Relaxed point defects in PbS2Ge (Pmn21)

Each is one defect in a periodic cell, named by the atoms that it adds and removes. Nearby atoms may have rearranged, and its site needn't be the most stable one. Unless it was free, the lattice is the bulk crystal's, which may come from another functional.

Ge in place of one S atom (Ge13Pb12S23, charge -1, atomic moments summing to 0.6 μB), relaxed in r2SCAN+rVV10:
48
Lattice="3.8962 0 -8.6949 7.7923 0 8.6949 0 -11.0947 4.3474" pbc="T T T"
S 3.845 -1.167 -4.605
Pb 3.902 -9.626 -4.421
Ge 3.936 -4.228 -3.38
Ge 3.925 -6.639 -2.719
S 5.857 -9.879 -2.413
Pb 1.911 -1.516 -2.222
Pb 5.774 -1.526 -2.221
Ge 1.915 -6.938 -1.178
Ge 5.908 -6.927 -1.14
S 1.985 -4.6 -0.415
S 5.913 -4.599 -0.405
S 3.851 -1.193 -0.241
S 7.73 -1.21 -0.243
Pb 3.905 -9.534 -0.052
Pb 7.795 -9.535 -0.057
Ge 3.951 -4.383 1.099
Ge 7.821 -4.333 1.123
S 3.901 -6.651 1.84
S 1.94 -9.89 1.928
S 5.831 -9.893 1.908
S 7.847 -6.618 1.852
S 9.743 -9.875 1.955
Pb 1.904 -1.496 2.14
Pb 5.779 -1.511 2.14
Pb 9.664 -1.504 2.127
Ge 5.865 -6.829 3.285
Ge 9.86 -6.719 3.45
Ge 1.82 -6.735 3.453
S 5.891 -4.472 3.875
S 2.03 -4.399 3.874
S 9.75 -4.382 3.874
S 3.853 -1.217 4.132
S 7.745 -1.225 4.115
Pb 3.91 -9.561 4.275
Pb 7.79 -9.576 4.261
Ge 3.973 -4.225 5.404
Ge 7.805 -4.228 5.412
S 3.965 -6.57 6.045
S 7.761 -6.578 6.027
S 5.836 -9.885 6.263
S 9.709 -9.879 6.262
Pb 5.783 -1.489 6.481
Ge 5.86 -6.824 7.559
S 5.911 -4.526 8.288
S 7.759 -1.255 8.457
Pb 7.806 -9.549 8.641
Ge 7.871 -4.261 9.77
S 7.796 -6.581 10.559

Ge in place of one Pb atom (Ge13Pb11S24, charge +2), relaxed in r2SCAN+rVV10:
48
Lattice="3.8962 0 -8.6949 7.7923 0 8.6949 0 -11.0947 4.3474" pbc="T T T"
S 5.884 -4.413 -4.737
S 3.765 -1.14 -4.588
Ge 4.177 -10.376 -4.131
Ge 3.913 -4.256 -3.234
S 3.927 -6.572 -2.643
S 5.696 -9.971 -2.506
Pb 1.942 -1.531 -2.17
Pb 5.747 -1.488 -2.18
Ge 1.973 -6.77 -1.103
Ge 5.847 -6.771 -1.088
S 1.982 -4.478 -0.439
S 5.873 -4.479 -0.442
Pb 3.934 -9.551 -0.258
S 7.753 -1.138 -0.315
Pb 7.829 -9.507 -0.087
S 3.854 -1.154 -0.143
Ge 3.926 -4.28 1.085
Ge 7.83 -4.282 1.085
S 3.873 -6.591 1.742
S 7.783 -6.589 1.733
S 5.723 -9.832 1.84
S 9.698 -9.838 1.805
Pb 9.645 -1.558 2.139
Pb 5.832 -1.435 2.119
Pb 1.939 -1.741 2.305
S 1.381 -9.783 2.682
Ge 5.833 -6.8 3.249
Ge 1.943 -6.778 3.339
Ge 9.747 -6.822 3.299
S 5.884 -4.485 3.901
S 9.772 -4.482 3.902
Pb 7.813 -9.529 4.096
S 3.862 -1.147 4.115
S 7.829 -1.131 4.158
Pb 3.984 -9.534 4.289
Ge 7.821 -4.28 5.425
Ge 3.957 -4.259 5.45
S 10.12 -9.781 5.686
S 3.909 -6.577 6.1
S 7.804 -6.592 6.09
S 5.994 -9.804 6.318
Pb 5.722 -1.506 6.373
Ge 5.86 -6.799 7.619
S 5.898 -4.491 8.271
S 7.747 -1.442 8.515
Pb 7.773 -9.549 8.678
Ge 7.817 -4.33 9.825
S 7.826 -6.617 10.464
